Relaxed structures from a DFT study of an O vacancy near the interface of amorphous SiO2 on amorphous InGaZnO4

They can include metastable forms and reference structures, such as a clean host or a free molecule. Learned potentials proposed many of the starting structures, and made any amorphous part.

A reaction's end (Ga20HIn20O149Si35Zn20, charge +1), relaxed in r2SCAN:
245
Lattice="11 0 0 0 11 0 0 0 26.3236" pbc="T T T"
O 7.592 9.999 0.148
Si 9.294 10.053 0.118
O 9.774 0.522 0.433
O 6.725 1.927 0.449
O 1.531 7.542 0.524
O 1.823 2.552 0.593
O 4.586 3.754 0.582
Zn 0.45 5.857 0.55
Ga 6.227 0.188 0.685
Zn 8.842 2.111 0.675
O 2.111 10.558 0.809
In 5.391 5.841 0.872
H 1.358 3.381 1.001
O 9.546 5.995 0.997
O 6.644 7.482 1.139
O 9.944 9.012 1.216
O 1.085 4.526 1.936
In 8.609 7.51 1.942
Ga 0.867 8.678 1.964
Zn 3.172 3.966 2.115
In 1.862 1.001 2.239
O 9.009 3.255 2.216
O 6.014 10.763 2.447
O 4.388 5.462 2.686
Zn 4.599 9.376 2.744
Ga 10.665 3.647 2.865
O 2.686 8.463 2.851
O 10.924 7.428 3.129
O 5.972 2.868 3.166
O 0.705 10.224 3.153
O 0.393 2.017 3.297
O 3.084 2.521 3.393
O 3.496 10.934 3.358
Zn 7.839 2.502 3.513
O 8.136 8.548 3.69
Ga 5.629 4.553 3.815
Zn 3.657 7.014 3.774
Zn 7.384 10.298 3.829
O 7.081 5.668 3.931
In 5.042 1.201 4.005
O 8.54 0.822 4.234
Zn 0.688 5.984 4.218
Ga 2.226 9.849 4.175
O 5.133 8.222 4.284
O 10.381 4.532 4.506
In 10.622 0.635 4.677
In 9.925 8.25 4.808
O 2.45 6.081 4.906
Zn 6.835 7.421 4.929
Ga 2.562 2.221 5.177
O 6.161 10.886 5.265
O 1.735 0.58 5.38
In 8.413 4.947 5.427
O 4.794 4.607 5.454
O 7.297 3.159 5.553
O 2.646 9.019 5.722
O 10.594 9.868 5.802
O 4.264 1.907 5.888
O 8.632 6.973 5.883
Zn 5.034 9.322 5.99
O 0.222 7.017 6.077
O 10.094 1.869 6.326
O 1.873 3.579 6.252
Ga 3.177 4.994 6.299
In 7.917 1.242 6.367
Zn 10.891 3.638 6.42
Ga 1.897 7.576 6.589
Ga 5.642 3.524 6.745
O 6.231 7.942 6.952
O 9.475 4.784 7.295
In 1.987 10.514 7.26
O 3.015 6.404 7.452
Ga 10.007 6.643 7.502
O 8.166 10.508 7.476
O 6.134 1.843 7.601
O 6.624 4.922 7.643
O 4.24 10.154 7.573
Ga 4.509 0.973 7.668
Zn 10.037 9.853 7.684
O 4.008 3.923 7.897
Ga 7.522 8.838 7.914
O 2.744 1.294 8.158
O 1.568 8.641 8.195
O 9.229 8.137 8.292
Zn 10.343 1.665 8.387
Zn 5.685 6.614 8.397
O 0.326 0.02 8.485
O 8.482 2.231 8.457
Ga 2.401 3.052 8.462
Ga 7.951 4.031 8.633
O 0.554 3.279 8.716
O 0.373 6.173 8.76
Ga 6.813 1.472 9.415
In 2.288 6.971 9.43
O 4.351 7.633 9.495
O 6.842 9.085 9.619
O 5.023 0.723 9.672
Ga 10.774 4.701 9.656
In 4.758 9.615 9.762
O 6.614 3.303 9.927
Zn 4.835 4.112 9.872
O 8.941 4.93 9.922
Zn 0.924 9.668 10.017
O 3.122 3.041 10.247
O 6.269 6.095 10.429
O 3.476 5.559 10.591
O 2.841 10.131 10.741
O 7.656 0.694 10.848
In 8.354 9.633 10.94
O 10.3 10.348 10.856
In 3.138 1.136 11
O 1.38 8.013 11.097
Ga 7.919 5.847 11.232
O 0.526 4.984 11.32
Ga 4.772 6.732 11.338
O 9.753 2.526 11.409
Zn 2.35 4.27 11.542
O 8.949 7.306 11.674
Ga 10.565 0.91 11.839
In 7.723 2.636 11.838
O 1.263 1.621 11.965
O 4.758 8.509 12.036
O 5.684 2.505 12.344
In 0.134 6.917 12.365
Zn 10.548 3.848 12.608
O 7.601 4.633 12.584
In 2.693 8.938 12.743
O 7.577 9.48 12.863
O 3.585 1.109 13.072
O 4.561 5.724 13.084
O 9.911 0.065 13.413
O 2.182 6.87 13.392
Si 5.094 1.536 13.542
O 2.445 4.172 13.466
Ga 5.749 9.197 13.534
Zn 8.505 7.89 13.574
O 5.917 0.134 13.655
O 10.229 5.507 13.652
O 10.401 8.402 13.698
O 1.36 10.182 13.744
Zn 7.896 0.194 13.799
In 5.95 4.221 13.905
Si 3.107 5.627 13.905
In 1.883 2.04 14.005
O 8.198 2.1 14.015
O 10.837 2.695 14.135
Si 10.829 9.9 14.144
O 6.616 7.739 14.394
O 4.066 9.213 14.504
O 5.09 2.535 14.785
Si 9.449 2.557 14.976
Si 9.742 5.458 15.196
O 8.636 6.656 15.405
O 9.061 4.034 15.529
O 6.347 5.291 15.548
O 3.404 5.647 15.494
Si 6.98 6.728 15.626
O 10.374 10.043 15.709
O 2.078 2.027 15.985
Si 4.041 9.69 16.074
O 9.715 1.563 16.218
O 0.011 5.676 16.153
O 5.378 10.578 16.267
O 7.894 10.774 16.432
O 2.734 10.527 16.487
Si 9.5 0.02 16.651
Si 3.571 5.112 17.022
O 6.628 7.407 17.045
Si 2.459 1.004 17.142
O 4.384 3.74 17.067
O 4.194 8.455 17.089
Si 6.509 0.182 17.225
O 6.308 1.78 17.374
O 2.071 4.929 17.637
Si 0.564 5.518 17.651
Si 4.961 2.523 17.928
Si 5.234 7.5 17.873
O 3.785 1.413 18.003
O 4.426 6.112 17.976
O 1.267 0.908 18.233
O 9.902 10.773 18.186
O 0.588 7.026 18.258
O 10.567 4.586 18.542
O 6.481 10.53 18.709
Si 10.913 0.702 19.058
O 10.09 2.077 19.297
O 5.713 8.084 19.318
O 5.373 3.084 19.403
O 2.63 8.152 19.595
Si 1.196 7.401 19.692
Si 10.343 3.581 19.791
Si 5.879 9.609 19.885
O 4.367 9.999 20.344
O 0.251 0.015 20.476
O 3.14 3.921 20.482
O 1.434 6.021 20.484
O 0.198 8.374 20.514
O 0.664 3.53 20.707
Si 4.734 3.831 20.665
O 9.129 4.062 20.784
O 5.23 5.367 20.847
Si 3.357 8.856 20.869
Si 1.806 4.58 21.07
O 6.755 9.753 21.232
Si 0.618 9.712 21.342
O 4.095 7.691 21.749
O 2.195 9.598 21.718
O 5.063 3.016 22.021
Si 5.031 6.41 22.064
Si 8.892 3.886 22.373
O 6.532 6.874 22.419
O 7.617 2.955 22.686
O 1.905 4.811 22.663
O 10.842 9.785 22.742
Si 6.763 10.321 22.764
O 6.084 0.788 22.886
O 8.937 7.974 22.868
Si 6.137 2.385 23.033
O 10.248 3.335 23.081
O 8.598 5.334 23.128
O 8.339 10.543 23.117
Si 7.888 6.819 23.249
O 4.372 5.591 23.338
Si 9.45 9.421 23.429
O 6.076 9.3 23.795
Si 2.891 5.155 23.875
O 5.712 2.821 24.548
Si 10.74 3.414 24.638
O 2.364 6.45 24.709
O 2.861 3.777 24.773
O 7.592 6.889 24.855
O 2.672 1.03 25.021
O 9.693 9.374 25.023
O 2.765 9.185 25.077
Si 1.935 2.494 25.223
O 10.968 4.963 25.156
O 9.326 3.123 25.444
In 8.73 5.196 25.629
In 6.239 8.448 25.606
Si 2.733 7.677 25.706
Si 3.066 10.621 25.829
Si 5.905 3.201 26.105
O 4.29 7.383 26.201
O 4.68 10.562 26.211
O 6.838 4.546 26.274

A reaction's end (Ga20HIn20O149Si35Zn20, charge +1), relaxed in r2SCAN:
245
Lattice="11 0 0 0 11 0 0 0 26.3236" pbc="T T T"
O 7.623 9.985 0.149
Si 9.324 10.051 0.1
O 9.824 0.515 0.405
O 6.819 1.891 0.402
O 4.747 3.701 0.448
Zn 0.375 5.99 0.526
O 1.538 7.578 0.48
Ga 6.267 0.175 0.705
Zn 8.896 2.096 0.687
O 2.089 2.716 0.78
In 5.418 5.819 0.79
O 2.108 10.574 0.82
O 9.483 6.063 0.961
O 6.596 7.504 1.113
O 9.961 9.019 1.213
H 1.286 3.953 1.576
In 8.554 7.566 1.905
Zn 3.663 3.503 1.993
O 0.744 4.649 2.028
Ga 0.865 8.696 1.951
In 1.778 1.056 2.205
O 8.819 3.238 2.238
O 6.024 10.767 2.464
O 4.396 5.38 2.592
Zn 4.595 9.362 2.736
O 2.663 8.45 2.828
Ga 10.437 3.616 2.938
O 5.808 2.851 3.145
O 10.929 7.425 3.113
O 0.688 10.239 3.146
O 0.259 2.013 3.257
O 3.479 10.918 3.323
O 2.996 2.489 3.449
Zn 7.693 2.452 3.54
Zn 3.622 6.944 3.664
O 8.114 8.535 3.688
Ga 5.596 4.572 3.82
Zn 7.351 10.272 3.875
O 7.056 5.653 3.955
In 4.992 1.142 4.057
Ga 2.215 9.848 4.145
Zn 0.661 5.938 4.171
O 8.485 0.808 4.269
O 5.089 8.165 4.252
O 10.289 4.536 4.555
In 10.588 0.615 4.674
In 9.913 8.212 4.79
O 2.421 6.085 4.877
Zn 6.804 7.42 4.92
Ga 2.535 2.217 5.228
O 6.091 10.819 5.287
O 1.705 0.58 5.383
O 4.755 4.599 5.449
O 7.229 3.121 5.52
In 8.32 4.944 5.503
O 2.638 9.025 5.702
O 10.573 9.841 5.784
O 4.246 1.908 5.923
O 8.6 6.979 5.898
Zn 4.951 9.261 5.987
O 0.199 6.99 6.067
O 10.079 1.859 6.328
O 1.842 3.587 6.279
Ga 3.142 5.006 6.276
In 7.912 1.243 6.395
Zn 10.849 3.64 6.421
Ga 1.876 7.571 6.546
Ga 5.582 3.488 6.74
O 6.197 7.924 6.948
O 9.446 4.777 7.32
In 1.961 10.503 7.255
O 3.001 6.413 7.426
Ga 9.991 6.641 7.501
O 8.152 10.484 7.454
O 6.114 1.816 7.611
O 6.62 4.894 7.594
O 4.202 10.13 7.59
Ga 4.488 0.942 7.697
Zn 10.019 9.828 7.666
O 3.989 3.925 7.9
Ga 7.497 8.822 7.903
O 2.716 1.289 8.154
O 1.53 8.625 8.164
O 9.205 8.125 8.303
Zn 10.329 1.653 8.394
Zn 5.658 6.593 8.378
O 0.298 0.002 8.48
O 8.463 2.221 8.455
Ga 2.376 3.051 8.453
Ga 7.925 4.021 8.639
O 0.528 3.264 8.725
O 0.356 6.156 8.752
Ga 6.783 1.467 9.423
In 2.264 6.966 9.405
O 4.328 7.619 9.481
O 6.822 9.088 9.61
O 4.994 0.712 9.682
Ga 10.748 4.691 9.653
In 4.738 9.598 9.772
O 6.588 3.302 9.919
Zn 4.804 4.099 9.871
O 8.917 4.916 9.929
Zn 0.893 9.66 10.008
O 3.095 3.031 10.239
O 6.252 6.088 10.406
O 3.449 5.551 10.575
O 2.813 10.121 10.731
O 7.636 0.692 10.845
In 8.333 9.633 10.934
O 10.279 10.347 10.86
In 3.103 1.127 10.991
O 1.355 8.005 11.075
Ga 7.896 5.844 11.227
O 0.502 4.981 11.315
Ga 4.751 6.723 11.313
O 9.735 2.522 11.409
Zn 2.323 4.264 11.53
O 8.931 7.3 11.667
Ga 10.545 0.907 11.845
In 7.71 2.629 11.843
O 1.241 1.622 11.965
O 4.748 8.507 12.01
O 5.667 2.501 12.327
In 0.115 6.914 12.352
Zn 10.531 3.848 12.607
O 7.582 4.63 12.578
In 2.678 8.934 12.722
O 7.569 9.482 12.862
O 3.567 1.101 13.058
O 4.548 5.721 13.058
O 9.896 0.063 13.421
O 2.169 6.87 13.368
Si 5.076 1.528 13.521
O 2.432 4.171 13.454
Ga 5.739 9.191 13.513
O 5.904 0.131 13.638
Zn 8.495 7.887 13.564
O 10.23 5.507 13.657
O 10.391 8.401 13.692
O 1.351 10.179 13.723
Zn 7.882 0.186 13.832
In 5.927 4.215 13.89
Si 3.094 5.628 13.882
In 1.873 2.041 14.002
O 8.186 2.1 14.02
O 10.826 2.695 14.13
Si 10.824 9.897 14.136
O 6.596 7.718 14.359
O 4.055 9.207 14.479
O 5.069 2.526 14.765
Si 9.441 2.561 14.975
Si 9.736 5.463 15.199
O 8.623 6.659 15.389
O 9.059 4.038 15.532
O 6.341 5.278 15.532
O 3.4 5.656 15.468
Si 6.965 6.72 15.599
O 10.397 10.044 15.708
O 2.059 2.027 15.984
Si 4.035 9.68 16.05
O 9.716 1.567 16.216
O 10.991 5.694 16.171
O 5.388 10.543 16.244
O 7.905 10.768 16.378
O 2.742 10.536 16.467
Si 9.509 0.021 16.635
O 4.39 3.735 17.011
Si 3.572 5.103 16.988
O 6.609 7.41 17.01
Si 2.461 1.005 17.136
O 4.168 8.44 17.061
Si 6.521 0.168 17.185
O 6.312 1.765 17.318
O 2.077 4.899 17.602
Si 0.579 5.507 17.653
Si 5.218 7.494 17.843
Si 4.977 2.526 17.877
O 4.42 6.101 17.95
O 3.794 1.424 17.983
O 1.276 0.885 18.234
O 9.889 10.778 18.175
O 0.638 7.004 18.282
O 10.598 4.569 18.553
O 6.522 10.523 18.671
Si 10.918 0.679 19.057
O 10.115 2.062 19.325
O 5.43 3.123 19.325
O 5.712 8.083 19.279
O 2.684 8.162 19.592
Si 1.278 7.362 19.707
Si 10.404 3.565 19.807
Si 5.917 9.601 19.846
O 4.419 10.025 20.322
O 3.212 3.812 20.509
O 1.581 5.971 20.457
O 0.243 10.952 20.456
Si 4.813 3.846 20.612
O 0.275 8.302 20.564
O 0.739 3.494 20.697
O 9.239 4.08 20.839
O 5.195 5.415 20.777
Si 3.407 8.887 20.857
Si 1.894 4.525 21.07
O 6.818 9.703 21.179
Si 0.66 9.678 21.344
O 4.154 7.737 21.748
O 2.245 9.632 21.699
O 5.281 3.072 21.944
Si 5.064 6.43 22.025
O 6.59 6.842 22.343
Si 9.027 3.867 22.426
O 7.809 2.854 22.698
O 1.975 4.771 22.662
Si 6.813 10.291 22.704
O 6.153 0.768 22.769
O 10.896 9.752 22.75
O 8.991 7.936 22.855
Si 6.29 2.353 22.954
O 8.384 10.502 23.082
O 10.385 3.372 23.166
O 8.621 5.305 23.173
Si 7.909 6.809 23.229
O 4.42 5.62 23.312
Si 9.494 9.387 23.417
O 6.096 9.302 23.745
Si 2.936 5.206 23.865
O 5.851 2.776 24.464
O 2.373 6.548 24.598
Si 10.868 3.465 24.737
O 2.937 3.894 24.847
O 7.571 6.916 24.821
O 9.716 9.35 25.014
O 2.758 1.123 25.121
O 2.793 9.247 25.076
O 0.015 5.057 25.16
Si 2.073 2.612 25.439
O 9.449 3.166 25.529
In 8.785 5.234 25.563
In 6.213 8.473 25.57
Si 2.74 7.719 25.656
Si 3.093 10.668 25.862
Si 6.072 3.168 26.001
O 4.288 7.374 26.148
O 6.93 4.548 26.193
O 4.715 10.543 26.241

A reaction's end (Ga20HIn20O149Si35Zn20, charge +1), relaxed in r2SCAN:
245
Lattice="11 0 0 0 11 0 0 0 26.3236" pbc="T T T"
Si 9.273 10.076 0.036
O 7.568 9.961 0.106
O 9.724 0.577 0.185
O 6.761 1.903 0.406
O 1.528 7.575 0.489
O 4.635 3.731 0.558
Ga 6.232 0.174 0.682
Zn 8.869 2.132 0.709
O 2.01 2.62 0.735
In 5.322 5.785 0.849
O 2.04 10.489 0.817
O 9.441 6.142 1.005
O 6.489 7.51 1.095
O 9.917 9.129 1.21
Zn 0.322 6.199 1.281
In 8.442 7.718 1.809
Ga 1.04 8.875 1.885
Zn 2.929 3.945 2.033
In 1.908 1.079 2.224
O 9.009 3.261 2.243
O 1.033 4.758 2.365
O 6.061 10.763 2.443
O 4.282 5.428 2.645
Zn 4.651 9.396 2.744
O 2.783 8.524 2.814
Ga 10.649 3.614 2.956
O 0.115 7.464 3.01
O 5.976 2.863 3.148
O 0.764 10.284 3.153
O 0.395 2 3.323
O 3.523 10.987 3.309
Zn 7.83 2.515 3.548
O 3.094 2.577 3.453
Zn 3.678 7.026 3.745
O 8.154 8.566 3.659
Ga 5.538 4.537 3.771
O 6.999 5.643 3.935
Zn 7.401 10.313 3.872
In 5.044 1.23 4.021
O 8.554 0.834 4.246
Zn 0.779 5.882 4.164
Ga 2.279 9.91 4.184
O 5.161 8.225 4.275
O 10.324 4.515 4.583
In 10.635 0.611 4.691
In 9.99 8.167 4.687
Zn 6.845 7.414 4.911
O 2.494 6.162 4.967
Ga 2.564 2.235 5.206
O 6.145 10.888 5.266
O 1.764 0.571 5.401
O 4.769 4.566 5.442
In 8.352 4.949 5.435
O 7.287 3.127 5.564
O 2.699 9.027 5.702
O 10.604 9.798 5.719
O 8.644 6.979 5.814
O 4.266 1.901 5.923
O 0.24 6.984 6.032
Zn 5.036 9.313 5.995
O 10.113 1.839 6.346
O 1.865 3.593 6.282
Ga 3.195 4.992 6.326
In 7.935 1.238 6.391
Zn 10.858 3.635 6.429
Ga 1.939 7.541 6.514
Ga 5.633 3.494 6.733
O 6.237 7.933 6.948
O 9.438 4.788 7.304
In 2.017 10.488 7.272
O 8.204 10.475 7.432
O 3.066 6.415 7.465
Ga 10.029 6.631 7.461
O 6.14 1.823 7.619
O 6.61 4.911 7.62
Zn 10.07 9.79 7.599
O 4.253 10.149 7.594
Ga 4.507 0.97 7.693
O 4.008 3.908 7.903
Ga 7.539 8.823 7.899
O 1.556 8.607 8.138
O 2.737 1.282 8.185
O 9.239 8.105 8.266
Zn 10.344 1.629 8.398
Zn 5.649 6.612 8.368
O 8.485 2.228 8.467
Ga 2.383 3.048 8.456
O 0.318 10.974 8.459
Ga 7.949 4.038 8.62
O 0.535 3.256 8.728
O 0.387 6.139 8.724
Ga 6.807 1.485 9.43
In 2.279 6.978 9.404
O 4.347 7.645 9.499
Ga 10.762 4.695 9.649
O 6.856 9.106 9.601
O 5.018 0.729 9.697
In 4.77 9.619 9.775
O 6.61 3.317 9.925
Zn 4.824 4.117 9.861
O 8.933 4.923 9.93
Zn 0.906 9.671 9.998
O 3.108 3.048 10.243
O 6.262 6.103 10.415
O 3.466 5.568 10.579
O 2.827 10.132 10.73
O 7.653 0.711 10.864
In 8.355 9.651 10.927
O 10.297 10.369 10.852
In 3.122 1.139 10.983
O 1.359 8.018 11.071
Ga 7.909 5.858 11.22
O 0.514 4.996 11.313
Ga 4.764 6.742 11.318
O 9.752 2.542 11.416
Zn 2.338 4.282 11.527
O 8.946 7.312 11.666
Ga 10.559 0.926 11.84
In 7.723 2.667 11.833
O 1.257 1.632 11.963
O 4.756 8.521 12.024
O 5.685 2.522 12.343
In 0.12 6.925 12.35
Zn 10.553 3.862 12.614
O 7.593 4.658 12.587
In 2.683 8.947 12.716
O 7.567 9.487 12.846
O 3.58 1.118 13.057
O 4.549 5.739 13.075
O 9.906 0.074 13.411
O 2.17 6.884 13.376
Si 5.087 1.546 13.531
O 2.432 4.185 13.454
Ga 5.742 9.208 13.522
O 5.91 0.144 13.647
Zn 8.496 7.899 13.56
O 10.237 5.517 13.663
O 10.391 8.41 13.69
O 1.355 10.185 13.73
Zn 7.89 0.21 13.758
In 5.933 4.232 13.891
Si 3.093 5.641 13.89
In 1.884 2.054 13.994
O 8.193 2.109 14.01
O 10.833 2.702 14.139
Si 10.825 9.906 14.132
O 6.612 7.75 14.383
O 4.055 9.218 14.488
O 5.072 2.543 14.776
Si 9.442 2.562 14.972
Si 9.732 5.463 15.2
O 8.626 6.661 15.404
O 9.052 4.038 15.529
O 6.33 5.3 15.537
O 3.38 5.655 15.483
Si 6.969 6.735 15.612
O 10.384 10.049 15.702
O 2.075 2.042 15.978
Si 4.029 9.694 16.056
O 9.703 1.567 16.217
O 10.986 5.676 16.181
O 5.374 10.569 16.252
O 7.895 10.761 16.421
O 2.73 10.54 16.477
Si 9.499 0.02 16.637
O 4.389 3.748 17.046
Si 3.559 5.109 17.003
O 6.608 7.414 17.031
Si 2.459 1.017 17.131
O 4.169 8.458 17.075
Si 6.509 0.177 17.199
O 6.311 1.777 17.338
O 2.066 4.9 17.631
Si 0.561 5.492 17.664
Si 4.971 2.526 17.895
Si 5.212 7.503 17.852
O 3.789 1.424 17.989
O 4.403 6.116 17.963
O 1.268 0.924 18.227
O 9.903 10.769 18.172
O 0.603 6.989 18.298
O 10.575 4.559 18.572
O 6.475 10.537 18.69
Si 10.918 0.685 19.049
O 10.086 2.05 19.331
O 5.692 8.086 19.299
O 5.409 3.091 19.365
O 2.648 8.134 19.613
Si 1.23 7.359 19.722
Si 10.359 3.552 19.818
Si 5.875 9.61 19.858
O 4.371 10.008 20.342
O 0.266 10.967 20.449
O 3.167 3.84 20.476
O 1.501 5.981 20.516
Si 4.766 3.821 20.632
O 0.227 8.318 20.557
O 0.686 3.49 20.725
O 9.175 4.044 20.847
O 5.189 5.38 20.809
Si 3.374 8.859 20.875
Si 1.849 4.52 21.068
O 6.768 9.739 21.197
Si 0.633 9.685 21.341
O 2.209 9.591 21.729
O 4.128 7.707 21.761
O 5.155 3.039 21.99
Si 5.053 6.413 22.036
Si 8.944 3.85 22.433
O 6.575 6.823 22.367
O 7.687 2.9 22.743
O 1.961 4.72 22.672
O 10.841 9.777 22.732
Si 6.752 10.299 22.73
O 8.968 7.926 22.831
O 6.095 0.774 22.854
Si 6.179 2.367 23.025
O 8.324 10.491 23.112
O 10.293 3.287 23.157
O 8.63 5.303 23.189
Si 7.903 6.796 23.24
O 4.413 5.606 23.337
Si 9.451 9.381 23.403
O 6.023 9.28 23.733
Si 2.957 5.122 23.861
O 5.731 2.806 24.526
H 0.631 5.681 24.64
O 2.274 6.438 24.599
Si 10.845 3.399 24.69
O 2.918 3.805 24.825
O 7.57 6.92 24.833
O 2.748 9.17 25.048
O 9.685 9.298 24.995
O 2.685 1.026 25.094
O 0.001 5.069 25.062
Si 2.043 2.531 25.429
O 9.492 3.294 25.605
Si 2.688 7.644 25.641
In 6.12 8.452 25.553
In 8.714 5.266 25.658
Si 3.038 10.585 25.848
Si 5.941 3.189 26.084
O 4.237 7.28 26.068
O 6.864 4.543 26.25
O 4.657 10.489 26.251

A reaction's end (Ga20HIn20O149Si35Zn20, charge +1), relaxed in r2SCAN:
245
Lattice="11 0 0 0 11 0 0 0 26.3236" pbc="T T T"
O 7.587 10.009 0.128
Si 9.286 10.069 0.065
O 9.774 0.557 0.248
O 6.75 1.923 0.425
O 1.539 7.567 0.526
Zn 8.845 2.115 0.64
O 4.632 3.781 0.551
Ga 6.224 0.194 0.692
O 2.018 2.618 0.72
Zn 0.474 5.882 0.68
O 2.106 10.541 0.817
In 5.391 5.82 0.912
O 9.558 6.044 1.018
O 6.678 7.448 1.118
O 9.946 9.09 1.2
Zn 2.938 3.954 2.017
In 8.639 7.578 1.952
Ga 0.881 8.762 1.95
In 1.879 1.069 2.216
O 9.018 3.254 2.166
O 1.035 4.795 2.252
O 6.003 10.769 2.443
O 4.279 5.441 2.659
Zn 4.569 9.407 2.757
Ga 10.649 3.661 2.885
O 2.662 8.501 2.857
O 5.966 2.877 3.142
O 10.895 7.51 3.099
O 0.702 10.297 3.135
O 0.399 2.053 3.318
O 3.481 10.972 3.348
O 3.097 2.574 3.43
Zn 7.829 2.536 3.49
Zn 3.619 7.019 3.748
O 8.12 8.575 3.694
Ga 5.529 4.545 3.784
Zn 7.365 10.321 3.841
O 6.995 5.657 3.912
In 5.016 1.241 4.005
Zn 0.73 5.952 3.991
O 8.522 0.853 4.213
Ga 2.202 9.905 4.183
O 5.099 8.228 4.264
O 10.302 4.558 4.517
In 10.606 0.647 4.662
In 9.911 8.223 4.827
O 2.393 6.164 4.941
Zn 6.795 7.426 4.893
Ga 2.538 2.245 5.179
O 6.123 10.903 5.254
O 1.724 0.596 5.39
O 4.738 4.612 5.443
In 8.345 4.969 5.423
O 7.256 3.161 5.551
O 2.626 9.04 5.715
O 10.588 9.873 5.774
O 4.243 1.928 5.907
O 8.559 6.989 5.875
Zn 4.997 9.33 5.974
O 0.17 7.018 6.098
O 10.075 1.887 6.31
O 1.836 3.595 6.261
Ga 3.133 5.01 6.292
In 7.898 1.258 6.357
Zn 10.842 3.678 6.35
Ga 1.872 7.557 6.526
Ga 5.598 3.518 6.727
O 6.184 7.951 6.936
O 9.428 4.795 7.299
In 1.967 10.511 7.26
O 2.998 6.418 7.448
O 8.152 10.498 7.423
Ga 9.993 6.64 7.522
O 6.114 1.843 7.605
O 6.584 4.92 7.632
Zn 10.021 9.85 7.65
O 4.223 10.162 7.573
Ga 4.486 0.981 7.666
O 3.979 3.928 7.897
Ga 7.499 8.833 7.872
O 2.723 1.29 8.177
O 1.544 8.636 8.181
O 9.202 8.142 8.29
Zn 10.335 1.679 8.351
O 8.464 2.233 8.447
Zn 5.645 6.612 8.36
O 0.296 0.02 8.471
Ga 2.373 3.054 8.456
Ga 7.936 4.04 8.606
O 0.535 3.269 8.737
O 0.348 6.166 8.783
Ga 6.796 1.481 9.408
In 2.27 6.975 9.407
O 4.34 7.633 9.487
O 6.827 9.105 9.582
O 5.01 0.727 9.681
Ga 10.757 4.686 9.668
In 4.744 9.618 9.734
Zn 4.816 4.115 9.845
O 6.599 3.313 9.921
O 8.923 4.905 9.93
Zn 0.911 9.656 9.987
O 3.109 3.043 10.245
O 6.269 6.107 10.42
O 3.463 5.565 10.582
O 2.829 10.127 10.73
O 7.656 0.706 10.841
In 8.35 9.638 10.879
O 10.3 10.336 10.856
In 3.132 1.133 10.98
O 1.372 8.009 11.092
Ga 7.912 5.85 11.221
O 0.515 4.978 11.331
Ga 4.765 6.736 11.311
O 9.758 2.525 11.419
Zn 2.344 4.274 11.532
O 8.962 7.293 11.665
Ga 10.566 0.903 11.824
In 7.726 2.665 11.806
O 1.262 1.611 11.966
O 4.752 8.506 12.026
O 5.699 2.511 12.349
In 0.127 6.911 12.357
Zn 10.554 3.842 12.622
O 7.605 4.646 12.588
In 2.688 8.934 12.713
O 7.565 9.479 12.801
O 3.592 1.113 13.06
O 4.562 5.726 13.074
O 9.92 0.063 13.411
O 2.178 6.869 13.389
Si 5.1 1.536 13.535
O 2.447 4.17 13.461
Zn 8.505 7.908 13.54
Ga 5.753 9.198 13.507
O 5.921 0.132 13.653
Zn 7.902 0.206 13.689
O 10.247 5.502 13.674
O 10.397 8.398 13.704
O 1.368 10.169 13.742
In 5.949 4.222 13.891
Si 3.108 5.628 13.888
In 1.889 2.038 13.99
O 8.202 2.095 14.003
Si 10.836 9.896 14.137
O 10.842 2.691 14.153
O 6.652 7.765 14.393
O 4.077 9.204 14.492
O 5.091 2.531 14.783
Si 9.443 2.546 14.972
Si 9.737 5.443 15.206
O 8.648 6.647 15.43
O 9.049 4.021 15.534
O 6.335 5.311 15.531
O 3.404 5.648 15.483
Si 6.994 6.737 15.616
O 10.402 10.048 15.71
O 2.079 2.02 15.979
Si 4.054 9.678 16.055
O 9.701 1.561 16.229
O 10.997 5.629 16.192
O 5.389 10.564 16.268
O 2.748 10.518 16.474
O 7.912 10.736 16.458
Si 9.511 0.012 16.644
O 4.422 3.739 17.044
Si 3.602 5.105 16.996
O 6.636 7.412 17.04
Si 2.482 0.994 17.121
O 4.192 8.446 17.079
Si 6.526 0.164 17.218
O 6.339 1.768 17.359
O 2.109 4.897 17.633
Si 0.611 5.493 17.657
Si 4.989 2.512 17.892
Si 5.24 7.499 17.859
O 3.81 1.409 17.978
O 4.439 6.106 17.967
O 1.311 0.893 18.242
O 9.926 10.772 18.184
O 0.635 7 18.267
O 10.663 4.561 18.623
O 6.486 10.534 18.714
Si 10.963 0.654 19.056
O 5.709 8.081 19.311
O 10.179 2.046 19.369
O 5.386 3.073 19.378
O 2.674 8.152 19.605
Si 1.261 7.373 19.691
Si 10.374 3.554 19.831
Si 5.893 9.601 19.879
O 1.547 5.969 20.441
O 4.391 10.003 20.368
O 3.123 3.762 20.518
O 0.289 10.947 20.467
O 0.251 8.298 20.552
Si 4.737 3.78 20.651
O 9.136 4.006 20.816
O 5.128 5.345 20.824
O 0.616 3.557 20.915
Si 3.393 8.851 20.888
Si 1.879 4.568 21.105
O 6.782 9.727 21.219
Si 0.651 9.657 21.358
O 2.225 9.573 21.742
O 4.127 7.686 21.768
O 5.151 2.994 21.997
Si 5.037 6.383 22.059
H 0.027 3.331 22.338
Si 8.841 3.887 22.392
O 6.57 6.781 22.351
O 7.676 2.873 22.745
O 1.949 4.82 22.691
O 10.86 9.748 22.745
O 8.945 7.944 22.821
Si 6.788 10.278 22.756
O 6.096 0.741 22.903
Si 6.156 2.333 23.056
O 10.334 3.344 23.082
O 8.632 5.316 23.132
O 8.366 10.524 23.086
Si 7.89 6.81 23.239
O 4.41 5.578 23.353
Si 9.456 9.384 23.411
O 6.133 9.223 23.77
Si 2.937 5.158 23.92
O 5.73 2.811 24.541
O 2.393 6.46 24.712
Si 10.845 3.42 24.819
O 2.903 3.778 24.789
O 7.595 6.879 24.83
O 2.701 1.032 25.045
O 9.663 9.305 25.002
O 2.778 9.185 25.07
O 0.011 4.984 25.238
Si 2.059 2.512 25.424
O 9.329 3.148 25.368
In 6.224 8.445 25.63
In 8.747 5.236 25.68
Si 2.745 7.686 25.723
Si 3.071 10.613 25.845
Si 5.939 3.213 26.1
O 4.3 7.384 26.216
O 4.695 10.536 26.201
O 6.882 4.546 26.258
